Relaxed point defects in MgHg4S5 (I-4m2)

Each is one defect in a periodic cell, named by the atoms that it adds and removes. Nearby atoms may have rearranged, and its site needn't be the most stable one. Unless it was free, the lattice is the bulk crystal's, which may come from another functional.

One interstitial P atom (Hg36Mg9PS45, charge +3), loosely relaxed in r2SCAN+rVV10:
91
Lattice="12.4305 0 0 0 12.4305 0 6.2153 6.2153 14.5235" pbc="T T T"
Mg 8.343 0.024 0.014
Mg 12.366 0.023 0.012
Mg 8.303 8.365 0.004
Mg 12.397 8.361 0.002
S 8.293 2.138 1.244
S 12.425 2.135 1.241
S 4.136 6.217 1.16
S 4.144 2.06 1.278
S 8.289 6.273 1.281
S 12.424 6.27 1.279
S 8.4 10.398 1.337
S 12.297 10.396 1.335
S 4.126 10.388 1.351
Hg 10.356 5.838 2.597
Hg 1.966 10.753 2.628
Hg 6.28 10.762 2.612
Hg 2.055 2.131 2.722
Hg 6.23 2.135 2.726
Hg 10.359 2.247 2.714
Hg 2.134 6.272 2.677
Hg 6.14 6.278 2.667
Hg 10.343 10.362 3.032
S 2.113 8.445 4.081
S 6.167 8.452 4.071
S 2.116 4.218 4.208
S 6.178 4.224 4.205
S 10.362 12.592 4.231
S 10.369 4.176 4.407
S 1.993 12.549 4.359
S 6.305 12.548 4.356
S 10.346 8.444 4.72
Hg 8.152 3.725 5.642
Hg 4.146 8.338 5.632
Hg 12.591 3.724 5.661
Hg 7.576 7.457 5.7
Hg 13.139 7.463 5.712
Hg 4.154 12.531 5.664
Hg 4.152 4.141 5.763
Hg 8.425 12.139 5.784
Hg 12.308 12.139 5.779
P 10.356 9.011 6.73
S 4.135 6.289 7.176
S 8.628 10.095 7.214
S 12.09 10.092 7.207
S 4.136 10.401 7.175
S 4.135 14.534 7.245
S 8.227 5.864 7.322
S 12.488 5.868 7.323
S 8.285 14.298 7.266
S 12.409 14.294 7.273
Hg 10.35 6.811 8.351
Hg 10.338 14.989 8.571
Hg 6.204 14.594 8.711
Hg 14.487 14.587 8.705
Hg 6.077 6.088 8.794
Hg 14.623 6.086 8.8
Hg 14.83 10.346 9.004
Hg 5.878 10.352 8.999
Hg 10.369 10.503 9.772
S 10.374 4.492 10.094
S 6.259 8.225 10.199
S 14.481 8.22 10.21
S 6.271 12.476 10.204
S 14.456 12.474 10.204
S 10.364 12.82 10.268
S 6.221 16.535 10.305
S 14.528 16.526 10.304
S 10.38 8.221 10.447
Hg 16.583 12.471 11.644
Hg 8.439 16.579 11.637
Hg 12.327 16.58 11.631
Hg 16.597 8.315 11.71
Hg 8.299 12.543 11.806
Hg 12.439 12.553 11.806
Hg 16.597 16.549 11.826
Hg 8.178 8.221 11.898
Hg 12.582 8.222 11.92
S 16.569 6.253 13.183
S 8.282 10.407 13.183
S 12.429 10.413 13.184
S 16.571 10.401 13.168
S 16.565 14.464 13.23
S 8.247 6.148 13.285
S 12.461 6.145 13.291
S 8.262 14.616 13.257
S 12.438 14.618 13.263
Mg 10.351 6.212 14.51
Mg 10.355 10.315 14.466
Mg 6.212 10.42 14.461
Mg 14.5 10.422 14.462
Mg 10.348 14.571 14.511

One interstitial P atom (Hg36Mg9PS45, charge +5), loosely relaxed in r2SCAN+rVV10:
91
Lattice="12.4305 0 0 0 12.4305 0 6.2153 6.2153 14.5235" pbc="T T T"
S 4.138 2.066 1.238
S 4.14 6.205 1.24
S 4.133 10.349 1.242
S 8.218 10.355 1.227
S 12.491 10.352 1.224
S 8.249 2.066 1.289
S 12.459 2.065 1.289
S 8.243 6.215 1.287
S 12.467 6.211 1.287
Hg 10.353 10.352 2.376
Hg 10.352 2.458 2.509
Hg 10.353 5.841 2.497
Hg 2.128 2.158 2.74
Hg 6.143 2.156 2.741
Hg 2.133 6.162 2.747
Hg 6.143 6.164 2.747
Hg 2.094 10.376 2.701
Hg 6.173 10.371 2.691
S 2.156 8.313 4.171
S 6.131 8.315 4.172
S 2.157 12.428 4.168
S 6.132 12.424 4.166
S 2.088 4.154 4.278
S 6.207 4.154 4.276
S 10.367 4.153 4.359
S 10.361 8.674 4.587
S 10.358 12.035 4.586
Hg 4.151 4.142 5.764
Hg 8.212 4.135 5.76
Hg 12.525 4.145 5.772
Hg 7.877 7.893 5.774
Hg 12.846 7.889 5.773
Hg 4.145 8.222 5.78
P 10.358 10.354 5.78
Hg 4.147 12.494 5.774
Hg 7.878 12.817 5.776
Hg 12.833 12.818 5.77
S 8.68 10.354 6.967
S 12.037 10.357 6.965
S 4.142 6.204 7.244
S 4.136 10.36 7.196
S 4.137 14.512 7.243
S 8.29 6.129 7.354
S 12.417 6.137 7.36
S 8.288 14.58 7.358
S 12.417 14.581 7.356
Hg 6.134 6.143 8.793
Hg 14.575 6.139 8.788
Hg 10.345 6.175 8.818
Hg 10.353 14.544 8.817
Hg 6.128 14.579 8.791
Hg 14.572 14.575 8.789
Hg 5.835 10.353 9.059
Hg 14.873 10.357 9.07
Hg 10.368 10.355 9.263
S 6.259 8.24 10.231
S 14.497 8.234 10.235
S 6.234 12.476 10.228
S 14.481 12.479 10.233
S 10.379 8.184 10.307
S 10.357 12.528 10.3
S 6.229 16.575 10.294
S 10.37 16.575 10.278
S 14.509 16.573 10.293
Hg 8.289 8.264 11.803
Hg 12.48 8.262 11.806
Hg 16.602 8.252 11.766
Hg 8.26 12.443 11.79
Hg 12.454 12.447 11.795
Hg 16.578 12.461 11.77
Hg 8.312 16.566 11.762
Hg 12.436 16.571 11.76
Hg 16.588 16.57 11.762
S 8.285 6.199 13.226
S 12.425 6.199 13.231
S 16.571 6.207 13.236
S 8.3 10.357 13.192
S 12.408 10.358 13.192
S 16.569 10.356 13.217
S 8.283 14.505 13.225
S 12.42 14.51 13.227
S 16.567 14.507 13.24
Mg 6.217 6.228 14.475
Mg 10.353 6.206 14.492
Mg 14.495 6.228 14.476
Mg 6.245 10.353 14.458
Mg 10.353 10.351 14.488
Mg 14.462 10.356 14.459
Mg 6.216 14.478 14.474
Mg 10.351 14.492 14.491
Mg 14.488 14.482 14.474

One interstitial P atom (Hg36Mg9PS45, atomic moments summing to 0.6 μB), loosely relaxed in r2SCAN+rVV10:
91
Lattice="12.4305 0 0 0 12.4305 0 6.2153 6.2153 14.5235" pbc="T T T"
Mg 8.239 4.093 -0.001
Mg 12.431 12.412 0.013
Mg 12.403 4.08 0.066
S 4.188 6.203 1.218
S 8.185 6.189 1.242
S 4.179 2.017 1.266
S 8.209 2.02 1.28
S 12.417 2.019 1.341
S 12.409 6.199 1.276
S 4.152 10.326 1.265
S 8.251 10.321 1.26
S 12.424 10.336 1.282
Hg 2.125 2.027 2.737
Hg 10.288 1.99 2.724
Hg 2.127 6.337 2.664
Hg 10.276 6.346 2.65
Hg 2.082 10.363 2.746
Hg 10.33 10.371 2.727
Hg 6.177 6.12 2.849
Hg 6.203 10.333 2.785
Hg 6.192 2.052 2.852
S 2.086 4.203 4.088
S 10.104 4.178 4.106
S 10.291 8.31 4.241
S 6.184 8.248 4.261
S 2.063 8.307 4.255
S 2.073 12.413 4.251
S 6.212 12.382 4.302
S 10.358 12.403 4.264
S 6.077 4.09 4.354
Hg 12.23 4.402 5.228
Hg 12.382 8.493 5.68
Hg 12.43 12.738 5.708
Hg 3.882 4.053 5.848
Hg 8.154 4.127 5.824
Hg 4.125 8.226 5.765
Hg 8.238 8.268 5.769
Hg 4.117 12.329 5.769
Hg 8.298 12.365 5.776
S 12.38 6.417 7.127
S 12.4 10.457 7.225
S 4.102 6.163 7.262
S 8.249 6.202 7.269
S 4.122 10.291 7.282
S 8.288 10.318 7.282
S 4.174 14.41 7.289
S 8.331 14.457 7.261
S 13.078 3.48 7.423
P 12.487 14.004 7.766
Hg 10.404 6.146 8.66
Hg 14.392 6.192 8.68
Hg 14.421 10.23 8.699
Hg 6.168 6.162 8.76
Hg 6.21 10.337 8.755
Hg 10.407 10.26 8.755
Hg 6.276 14.481 8.755
Hg 10.284 14.374 8.908
Hg 14.863 14.257 9.142
S 6.19 8.25 10.235
S 10.329 8.197 10.233
S 10.337 16.56 10.224
S 14.466 8.207 10.256
S 6.204 12.4 10.255
S 6.219 16.534 10.261
S 14.617 16.561 10.272
S 14.563 12.164 10.429
S 10.239 12.257 10.357
Hg 12.473 16.546 11.623
Hg 8.271 8.248 11.708
Hg 16.547 8.241 11.704
Hg 12.382 8.251 11.741
Hg 12.36 12.392 11.72
Hg 8.296 16.574 11.743
Hg 16.614 16.587 11.82
Hg 8.196 12.347 11.86
Hg 16.688 12.335 11.884
S 12.416 6.149 13.188
S 8.275 6.196 13.245
S 12.401 10.307 13.229
S 8.27 14.489 13.233
S 12.415 14.494 13.158
S 16.569 6.22 13.282
S 16.561 10.249 13.304
S 8.239 10.262 13.295
S 16.562 14.47 13.258
Mg 10.343 10.31 14.52
Mg 10.37 14.493 14.471
Mg 14.451 14.474 14.483
Mg 18.638 14.487 14.521
Mg 10.366 18.601 14.494
Mg 14.458 18.606 14.502

One interstitial P atom (Hg36Mg9PS45, charge +2, atomic moments summing to 0.6 μB), loosely relaxed in r2SCAN+rVV10:
91
Lattice="12.4305 0 0 0 12.4305 0 6.2153 6.2153 14.5235" pbc="T T T"
Mg 12.434 4.167 0.039
Mg 12.433 8.272 0.036
Mg 12.405 12.429 0.022
S 8.166 2.12 1.204
S 4.227 10.343 1.248
S 8.161 10.316 1.203
S 4.224 2.084 1.251
S 12.446 2.082 1.31
S 4.123 6.216 1.313
S 8.288 6.221 1.312
S 12.448 10.351 1.316
S 12.416 6.22 1.376
Hg 10.259 2.346 2.543
Hg 10.252 10.143 2.546
Hg 2.164 2.218 2.655
Hg 2.171 10.239 2.657
Hg 2.091 6.239 2.819
Hg 6.206 6.235 2.773
Hg 10.314 6.253 2.827
Hg 6.215 1.997 2.86
Hg 6.212 10.467 2.858
S 10.044 12.46 3.794
S 2.295 12.443 4.095
S 6.191 4.15 4.248
S 6.194 8.31 4.248
S 2.101 4.13 4.332
S 10.281 4.139 4.331
S 2.092 8.33 4.339
S 10.292 8.346 4.339
S 6.27 12.443 4.401
Hg 12.373 12.433 4.461
Hg 12.405 4.426 5.577
Hg 12.404 8.181 5.653
Hg 8.157 4.136 5.819
Hg 4.207 4.2 5.808
Hg 4.205 8.239 5.796
Hg 8.167 8.297 5.811
Hg 8.51 12.426 5.818
Hg 4.2 12.432 5.89
P 11.577 12.352 6.966
S 4.17 6.223 7.305
S 8.24 6.22 7.26
S 12.431 6.251 7.314
S 4.163 10.33 7.264
S 8.306 10.363 7.277
S 4.159 14.537 7.264
S 8.307 14.498 7.271
S 12.468 10.557 7.533
S 12.465 14.148 7.504
Hg 10.273 6.22 8.718
Hg 14.564 6.216 8.8
Hg 6.231 10.403 8.77
Hg 6.234 14.478 8.768
Hg 6.227 6.227 8.852
Hg 14.74 10.445 8.932
Hg 14.733 14.412 8.931
Hg 10.128 10.189 9.024
Hg 10.19 14.665 8.957
S 14.508 8.289 10.245
S 10.234 12.433 10.223
S 6.211 16.554 10.249
S 14.489 16.567 10.233
S 6.224 8.325 10.254
S 6.195 12.439 10.27
S 10.371 16.679 10.339
S 10.376 8.164 10.367
S 14.549 12.427 10.427
Hg 12.296 12.427 11.626
Hg 16.584 8.28 11.745
Hg 16.564 16.584 11.738
Hg 8.236 8.271 11.811
Hg 12.514 8.304 11.818
Hg 8.235 12.433 11.82
Hg 8.236 16.584 11.787
Hg 12.489 16.559 11.811
Hg 16.67 12.431 11.897
S 12.438 6.214 13.241
S 16.571 6.215 13.241
S 12.404 10.413 13.191
S 12.405 14.448 13.184
S 8.264 6.208 13.286
S 16.581 10.323 13.283
S 8.276 10.355 13.269
S 8.276 14.513 13.266
S 16.581 14.545 13.278
Mg 10.362 6.214 14.513
Mg 14.504 6.217 14.521
Mg 10.37 10.379 14.513
Mg 14.459 10.413 14.477
Mg 10.371 14.479 14.507
Mg 14.459 14.455 14.472

One interstitial P atom (Hg36Mg9PS45, charge +4, atomic moments summing to 0.6 μB), loosely relaxed in r2SCAN+rVV10:
91
Lattice="12.4305 0 0 0 12.4305 0 6.2153 6.2153 14.5235" pbc="T T T"
Mg 12.437 4.133 0.047
Mg 12.435 8.301 0.045
Mg 4.183 12.428 0.01
Mg 8.297 12.43 0.01
Mg 12.382 12.432 0.029
S 8.23 2.095 1.245
S 4.251 2.085 1.257
S 12.458 2.064 1.333
S 4.123 6.213 1.279
S 8.282 6.217 1.297
S 12.431 6.218 1.33
S 4.238 10.344 1.261
S 8.235 10.34 1.253
S 12.455 10.369 1.333
Hg 10.298 2.198 2.631
Hg 10.304 10.284 2.648
Hg 2.175 2.107 2.669
Hg 6.194 6.23 2.739
Hg 2.161 10.349 2.682
Hg 2.101 6.229 2.78
Hg 10.327 6.234 2.754
Hg 6.225 10.465 2.847
Hg 6.233 1.994 2.86
S 10.338 12.455 4.14
S 6.187 4.157 4.227
S 6.181 8.298 4.225
S 2.457 12.442 4.198
S 2.109 4.114 4.277
S 10.283 4.134 4.295
S 2.115 8.33 4.281
S 10.278 8.326 4.296
S 6.486 12.438 4.394
Hg 12.617 12.469 4.821
Hg 12.417 7.966 5.449
Hg 12.419 4.484 5.461
Hg 8.18 4.277 5.722
Hg 8.172 8.16 5.717
Hg 4.197 4.205 5.753
Hg 4.205 8.24 5.769
Hg 4.509 12.427 5.892
Hg 8.67 12.422 5.98
S 4.015 10.34 7.214
S 8.047 10.321 7.208
S 4.019 14.53 7.199
S 8.062 14.542 7.201
S 4.186 6.216 7.268
S 8.33 6.22 7.331
S 12.438 6.226 7.289
S 12.242 10.7 7.382
S 12.267 14.125 7.363
P 11.34 12.422 7.942
Hg 14.567 6.223 8.733
Hg 6.216 6.224 8.774
Hg 10.382 6.209 8.811
Hg 9.625 9.659 8.837
Hg 5.922 10.285 8.819
Hg 14.48 10.402 8.809
Hg 14.507 14.462 8.811
Hg 5.935 14.609 8.79
Hg 9.63 15.175 8.852
S 10.585 12.439 9.814
S 6.218 12.448 10.141
S 14.569 8.295 10.183
S 14.557 16.572 10.175
S 6.265 8.275 10.27
S 14.617 12.432 10.267
S 6.254 16.599 10.268
S 10.486 8.182 10.457
S 10.476 16.676 10.46
Hg 12.559 12.438 11.686
Hg 8.272 8.212 11.819
Hg 16.617 8.288 11.756
Hg 16.705 12.436 11.84
Hg 16.6 16.581 11.751
Hg 8.255 16.654 11.818
Hg 12.741 8.324 11.882
Hg 12.731 16.532 11.878
Hg 7.883 12.429 11.962
S 12.455 6.215 13.221
S 16.561 6.218 13.218
S 8.297 10.344 13.232
S 16.593 10.346 13.244
S 12.421 10.424 13.197
S 12.421 14.442 13.207
S 8.294 14.521 13.23
S 16.59 14.526 13.243
S 8.275 6.217 13.344
Mg 10.377 10.373 14.517
Mg 14.494 10.391 14.504
Mg 10.371 14.486 14.52
Mg 14.496 14.476 14.511

One interstitial Fe atom (FeHg36Mg9S45, charge +2, atomic moments summing to 3.7 μB), relaxed in r2SCAN+rVV10:
91
Lattice="12.4305 0 0 0 12.4305 0 6.2153 6.2153 14.5235" pbc="T T T"
Mg 8.296 4.149 0.005
Mg 12.412 4.148 0
S 4.148 2.077 1.247
S 8.246 10.368 1.23
S 12.454 10.365 1.232
S 8.297 2.066 1.31
S 12.42 2.066 1.307
S 4.13 6.216 1.251
S 8.285 6.233 1.307
S 12.408 6.23 1.306
S 4.137 10.361 1.25
Hg 10.348 10.365 2.578
Hg 2.1 2.137 2.739
Hg 6.186 2.112 2.75
Hg 10.359 2.233 2.745
Hg 10.345 6.066 2.738
Hg 2.083 6.219 2.749
Hg 6.174 6.211 2.743
Hg 2.075 10.392 2.731
Hg 6.196 10.385 2.733
S 2.077 8.316 4.213
S 6.155 8.306 4.214
S 6.187 12.444 4.219
S 2.119 12.459 4.21
S 2.087 4.17 4.265
S 6.21 4.162 4.258
S 10.329 8.405 4.346
S 10.381 12.328 4.345
S 10.351 4.153 4.378
Hg 8.094 8.092 5.745
Hg 4.107 8.214 5.733
Hg 4.151 12.502 5.75
Hg 8.148 12.571 5.748
Hg 8.205 4.121 5.799
Hg 4.155 4.155 5.762
Hg 12.504 4.169 5.779
Hg 12.573 8.166 5.78
Fe 10.351 10.359 5.766
Hg 12.62 12.625 5.762
S 8.399 10.332 7.171
S 4.15 10.359 7.155
S 12.313 10.396 7.169
S 4.141 6.214 7.264
S 8.281 6.174 7.307
S 12.421 6.204 7.304
S 4.153 14.522 7.259
S 8.289 14.515 7.307
S 12.434 14.56 7.307
Hg 6.185 6.19 8.783
Hg 10.354 6.215 8.787
Hg 14.52 6.197 8.769
Hg 6.089 10.356 8.781
Hg 14.712 10.377 8.837
Hg 6.196 14.531 8.784
Hg 10.361 14.526 8.785
Hg 14.541 14.557 8.77
Hg 10.369 10.363 8.96
S 6.237 8.295 10.21
S 14.472 8.299 10.211
S 6.238 12.42 10.208
S 14.48 12.452 10.212
S 10.356 8.253 10.285
S 10.357 12.479 10.279
S 6.213 16.577 10.267
S 10.36 16.585 10.26
S 14.507 16.594 10.268
Hg 16.57 8.305 11.693
Hg 16.578 12.417 11.701
Hg 8.291 16.572 11.748
Hg 12.43 16.575 11.748
Hg 8.268 8.292 11.764
Hg 12.437 8.296 11.767
Hg 8.274 12.423 11.759
Hg 12.439 12.429 11.757
Hg 16.576 16.577 11.763
S 8.276 6.22 13.221
S 12.435 6.223 13.222
S 16.571 6.249 13.198
S 8.266 10.36 13.237
S 12.447 10.366 13.235
S 16.568 10.361 13.213
S 8.271 14.499 13.221
S 12.428 14.504 13.223
S 16.565 14.482 13.202
Mg 6.202 6.233 14.49
Mg 10.355 6.217 14.49
Mg 14.508 6.237 14.49
Mg 10.357 10.362 14.49
Mg 10.349 14.504 14.491
Mg 14.501 14.495 14.493
Mg 18.628 14.494 14.492

One interstitial Fe atom (FeHg36Mg9S45, charge +4, atomic moments summing to 3.7 μB), relaxed in r2SCAN+rVV10:
91
Lattice="12.4305 0 0 0 12.4305 0 6.2153 6.2153 14.5235" pbc="T T T"
S 4.134 2.071 1.249
S 4.135 6.215 1.249
S 12.46 10.36 1.249
S 8.272 2.063 1.303
S 12.427 2.062 1.302
S 8.271 6.228 1.301
S 12.434 6.225 1.299
S 4.135 10.358 1.255
S 8.243 10.362 1.251
Hg 10.352 5.958 2.64
Hg 10.351 10.364 2.55
Hg 2.097 2.123 2.742
Hg 6.163 2.121 2.742
Hg 10.347 2.341 2.653
Hg 2.103 6.214 2.747
Hg 6.164 6.215 2.743
Hg 2.085 10.386 2.731
Hg 6.181 10.382 2.728
S 2.12 8.309 4.212
S 6.17 8.307 4.214
S 2.12 12.446 4.213
S 6.17 12.443 4.211
S 2.091 4.161 4.254
S 6.199 4.161 4.252
S 10.36 4.155 4.387
S 10.362 8.463 4.407
S 10.356 12.275 4.405
Hg 4.146 8.213 5.748
Hg 4.145 12.521 5.75
Hg 4.145 4.153 5.751
Hg 8.189 4.155 5.773
Hg 12.531 4.159 5.774
Hg 8.087 8.094 5.753
Hg 12.64 8.096 5.756
Fe 10.364 10.373 5.761
Hg 8.072 12.639 5.767
Hg 12.635 12.639 5.759
S 8.461 10.366 7.109
S 12.256 10.368 7.116
S 4.14 10.367 7.154
S 4.145 6.207 7.257
S 8.287 6.182 7.304
S 12.428 6.187 7.307
S 4.144 14.531 7.256
S 8.288 14.557 7.307
S 12.431 14.559 7.304
Hg 6.183 6.191 8.772
Hg 10.356 6.196 8.78
Hg 14.533 6.182 8.769
Hg 10.362 14.545 8.777
Hg 14.535 14.548 8.772
Hg 6.182 14.552 8.772
Hg 5.925 10.369 8.923
Hg 14.759 10.369 8.904
Hg 10.34 10.371 9
S 6.251 8.279 10.22
S 14.485 8.275 10.214
S 6.237 12.462 10.22
S 14.474 12.457 10.217
S 10.369 8.246 10.259
S 10.355 12.494 10.259
S 6.225 16.586 10.257
S 10.366 16.585 10.256
S 14.506 16.583 10.259
Hg 16.585 8.281 11.725
Hg 16.572 12.437 11.731
Hg 8.306 16.571 11.745
Hg 12.441 16.575 11.747
Hg 16.589 16.573 11.741
Hg 8.307 8.283 11.769
Hg 12.448 8.287 11.762
Hg 8.289 12.433 11.766
Hg 12.43 12.433 11.764
S 8.275 6.214 13.213
S 12.427 6.218 13.211
S 16.566 6.225 13.203
S 8.274 10.36 13.212
S 12.426 10.361 13.211
S 16.565 10.36 13.208
S 8.273 14.505 13.214
S 12.425 14.505 13.213
S 16.564 14.498 13.206
Mg 6.203 6.224 14.486
Mg 10.352 6.212 14.488
Mg 14.499 6.225 14.485
Mg 6.212 10.358 14.499
Mg 10.351 10.358 14.49
Mg 14.488 10.36 14.5
Mg 6.203 14.496 14.487
Mg 10.35 14.506 14.489
Mg 14.496 14.499 14.487

One interstitial Fe atom (FeHg36Mg9S45, atomic moments summing to 2.2 μB), loosely relaxed in r2SCAN+rVV10:
91
Lattice="12.4305 0 0 0 12.4305 0 6.2153 6.2153 14.5235" pbc="T T T"
Mg 8.333 4.155 0.033
Mg 12.441 4.151 0.029
Mg 8.302 8.284 0.011
Mg 12.415 8.285 0.01
Mg 0.012 12.434 0.027
Mg 8.331 12.428 0.034
S 4.019 6.166 1.188
S 4.014 10.404 1.184
S 4.209 2.074 1.319
S 8.329 2.078 1.316
S 12.45 2.078 1.309
S 8.311 6.232 1.336
S 12.392 6.23 1.315
S 8.297 10.346 1.322
S 12.399 10.35 1.299
Hg 6.118 6.003 2.587
Hg 6.113 10.587 2.584
Hg 2.109 2.072 2.766
Hg 10.392 2.091 2.829
Hg 2.039 6.212 2.81
Hg 2.034 10.37 2.809
Hg 10.37 10.417 2.835
Hg 6.285 2.084 2.854
Hg 10.372 6.185 2.866
S 5.421 8.293 3.753
S 2.109 4.138 4.277
S 10.411 4.147 4.346
S 6.292 4.184 4.324
S 1.875 8.289 4.281
S 2.103 12.439 4.279
S 6.271 12.412 4.317
S 10.411 12.452 4.327
S 10.276 8.327 4.398
Hg 7.343 8.324 5.084
Hg 4.17 4.124 5.756
Hg 12.505 4.121 5.807
Hg 4.159 12.442 5.769
Hg 8.352 12.418 5.838
Hg 12.493 12.428 5.806
Hg 8.356 4.261 5.867
Hg 12.369 8.249 5.917
Hg 3.824 8.284 5.9
Fe 9.374 8.34 6.464
S 8.451 10.234 7.242
S 4.251 6.204 7.255
S 12.557 6.168 7.344
S 8.539 6.41 7.306
S 4.242 10.365 7.263
S 12.521 10.373 7.323
S 4.177 14.504 7.266
S 8.295 14.543 7.256
S 12.469 14.491 7.3
Hg 6.388 6.238 8.682
Hg 6.341 10.315 8.749
Hg 10.362 14.481 8.73
Hg 14.672 6.183 8.824
Hg 14.624 10.375 8.799
Hg 6.237 14.513 8.779
Hg 14.55 14.498 8.77
Hg 10.563 6.129 8.946
Hg 10.498 10.358 8.893
S 6.246 8.266 10.234
S 6.259 12.409 10.207
S 6.266 16.614 10.209
S 10.448 8.268 10.336
S 14.58 8.285 10.261
S 10.384 12.447 10.287
S 14.549 12.437 10.277
S 10.4 16.489 10.328
S 14.557 16.55 10.289
Hg 8.296 8.282 11.715
Hg 16.65 12.415 11.736
Hg 16.665 16.572 11.742
Hg 12.564 8.285 11.802
Hg 16.645 8.277 11.773
Hg 8.287 12.416 11.753
Hg 12.481 12.42 11.755
Hg 8.281 16.573 11.766
Hg 12.506 16.555 11.79
S 8.272 6.232 13.229
S 8.269 10.334 13.226
S 8.258 14.491 13.232
S 16.579 14.495 13.232
S 12.471 6.202 13.278
S 16.601 6.204 13.254
S 12.472 10.365 13.278
S 16.602 10.359 13.25
S 12.437 14.48 13.278
Mg 10.349 6.272 14.479
Mg 10.348 10.301 14.476
Mg 10.334 14.499 14.503

One interstitial Fe atom (FeHg36Mg9S45, charge +1, atomic moments summing to 2.9 μB), relaxed in r2SCAN+rVV10:
91
Lattice="12.4305 0 0 0 12.4305 0 6.2153 6.2153 14.5235" pbc="T T T"
Mg 8.327 4.137 0.024
Mg 12.437 4.14 0.03
Mg 8.3 8.28 0.003
Mg 12.413 8.276 0.012
Mg 8.33 12.412 0.028
Mg 12.437 12.414 0.035
S 4.033 6.17 1.201
S 4.023 10.394 1.197
S 4.214 2.067 1.321
S 8.33 2.061 1.318
S 12.454 2.063 1.314
S 8.308 6.219 1.318
S 12.394 6.22 1.313
S 8.316 10.334 1.338
S 12.384 10.333 1.327
Hg 6.136 5.999 2.589
Hg 6.123 10.574 2.577
Hg 2.115 2.081 2.761
Hg 6.286 2.078 2.85
Hg 10.393 2.089 2.819
Hg 2.037 6.206 2.795
Hg 2.037 10.368 2.809
Hg 10.359 6.196 2.85
Hg 10.365 10.407 2.869
S 5.479 8.285 3.79
S 2.119 4.141 4.28
S 10.427 4.143 4.332
S 6.298 4.171 4.323
S 1.889 8.282 4.278
S 2.104 12.44 4.275
S 6.266 12.401 4.317
S 10.421 12.447 4.343
S 10.244 8.268 4.433
Hg 7.381 8.315 5.136
Hg 4.182 4.127 5.751
Hg 12.515 4.112 5.8
Hg 8.382 4.231 5.841
Hg 4.155 12.448 5.767
Hg 12.516 12.432 5.816
Hg 8.348 12.455 5.798
Hg 3.831 8.262 5.895
Hg 12.384 8.261 5.902
Fe 9.411 8.358 6.556
S 8.481 6.403 7.231
S 4.213 10.36 7.247
S 4.265 6.197 7.266
S 12.549 6.168 7.324
S 8.427 10.277 7.278
S 12.514 10.37 7.323
S 4.173 14.504 7.263
S 8.295 14.526 7.263
S 12.468 14.493 7.303
Hg 6.367 6.279 8.748
Hg 6.285 10.35 8.74
Hg 10.366 14.482 8.737
Hg 14.66 6.18 8.811
Hg 14.619 10.377 8.812
Hg 6.226 14.509 8.775
Hg 14.55 14.5 8.777
Hg 10.545 6.174 8.896
Hg 10.497 10.38 8.898
S 6.254 8.31 10.247
S 6.262 12.422 10.216
S 6.272 16.615 10.196
S 10.436 8.275 10.324
S 14.574 8.278 10.252
S 14.549 12.44 10.276
S 10.388 12.46 10.293
S 10.385 16.525 10.281
S 14.554 16.554 10.281
Hg 8.305 8.284 11.742
Hg 16.648 12.422 11.743
Hg 16.664 16.575 11.734
Hg 12.556 8.277 11.797
Hg 16.63 8.28 11.777
Hg 8.294 12.418 11.762
Hg 12.486 12.426 11.767
Hg 8.295 16.575 11.757
Hg 12.481 16.563 11.76
S 8.268 6.223 13.229
S 16.603 6.202 13.245
S 8.272 10.342 13.232
S 16.6 10.36 13.243
S 8.256 14.5 13.226
S 16.58 14.503 13.223
S 12.468 6.196 13.267
S 12.467 10.359 13.264
S 12.434 14.498 13.264
Mg 10.35 6.262 14.481
Mg 10.352 10.303 14.484
Mg 10.335 14.495 14.497

One interstitial Fe atom (FeHg36Mg9S45, charge +3, atomic moments summing to 4.5 μB), relaxed in r2SCAN+rVV10:
91
Lattice="12.4305 0 0 0 12.4305 0 6.2153 6.2153 14.5235" pbc="T T T"
S 4.139 10.358 1.247
S 8.251 10.368 1.235
S 12.454 10.362 1.239
S 4.137 2.07 1.254
S 8.281 2.071 1.304
S 12.427 2.065 1.305
S 4.139 6.216 1.253
S 8.282 6.237 1.303
S 12.428 6.23 1.303
Hg 10.352 10.361 2.551
Hg 6.171 2.136 2.745
Hg 10.353 2.364 2.662
Hg 10.353 5.983 2.671
Hg 2.102 6.209 2.748
Hg 6.173 6.224 2.749
Hg 2.087 10.391 2.717
Hg 6.192 10.394 2.716
Hg 2.101 2.128 2.751
S 2.108 8.319 4.204
S 6.166 8.325 4.207
S 2.096 12.444 4.211
S 6.16 12.449 4.204
S 2.088 4.165 4.26
S 6.202 4.171 4.255
S 10.361 4.162 4.401
S 10.349 8.451 4.402
S 10.338 12.261 4.408
Hg 4.135 8.201 5.738
Hg 4.125 12.523 5.738
Hg 8.184 4.137 5.79
Hg 12.537 4.128 5.793
Hg 4.149 4.15 5.759
Hg 8.069 8.082 5.758
Hg 12.637 8.066 5.753
Fe 10.347 10.357 5.759
Hg 8.054 12.635 5.769
Hg 12.614 12.612 5.764
S 12.238 10.346 7.106
S 4.152 10.366 7.14
S 8.45 10.357 7.114
S 4.145 6.21 7.258
S 8.298 6.178 7.309
S 12.424 6.172 7.312
S 4.14 14.524 7.254
S 8.289 14.542 7.316
S 12.422 14.53 7.31
Hg 6.19 6.182 8.768
Hg 10.36 6.209 8.799
Hg 14.538 6.186 8.77
Hg 10.358 14.544 8.798
Hg 6.173 14.552 8.775
Hg 14.533 14.557 8.768
Hg 5.971 10.365 8.883
Hg 14.802 10.37 8.906
Hg 10.353 10.365 9.001
S 6.26 8.282 10.212
S 14.485 8.283 10.215
S 6.245 12.45 10.214
S 14.475 12.455 10.213
S 10.369 8.253 10.282
S 10.358 12.483 10.27
S 6.218 16.584 10.263
S 10.363 16.587 10.267
S 14.5 16.585 10.262
Hg 16.596 8.296 11.709
Hg 16.578 12.435 11.713
Hg 8.291 16.574 11.748
Hg 16.574 16.58 11.745
Hg 8.291 8.289 11.782
Hg 12.456 8.299 11.775
Hg 8.283 12.43 11.771
Hg 12.438 12.43 11.765
Hg 12.435 16.579 11.755
S 8.275 6.216 13.226
S 12.433 6.225 13.223
S 16.57 6.24 13.199
S 8.276 10.364 13.232
S 12.435 10.368 13.231
S 16.57 10.366 13.21
S 8.274 14.504 13.222
S 12.427 14.504 13.22
S 16.567 14.494 13.202
Mg 6.198 6.231 14.486
Mg 10.354 6.215 14.49
Mg 14.508 6.238 14.484
Mg 6.209 10.363 14.508
Mg 10.355 10.358 14.501
Mg 14.501 10.369 14.508
Mg 6.2 14.494 14.484
Mg 10.35 14.5 14.491
Mg 14.501 14.499 14.482
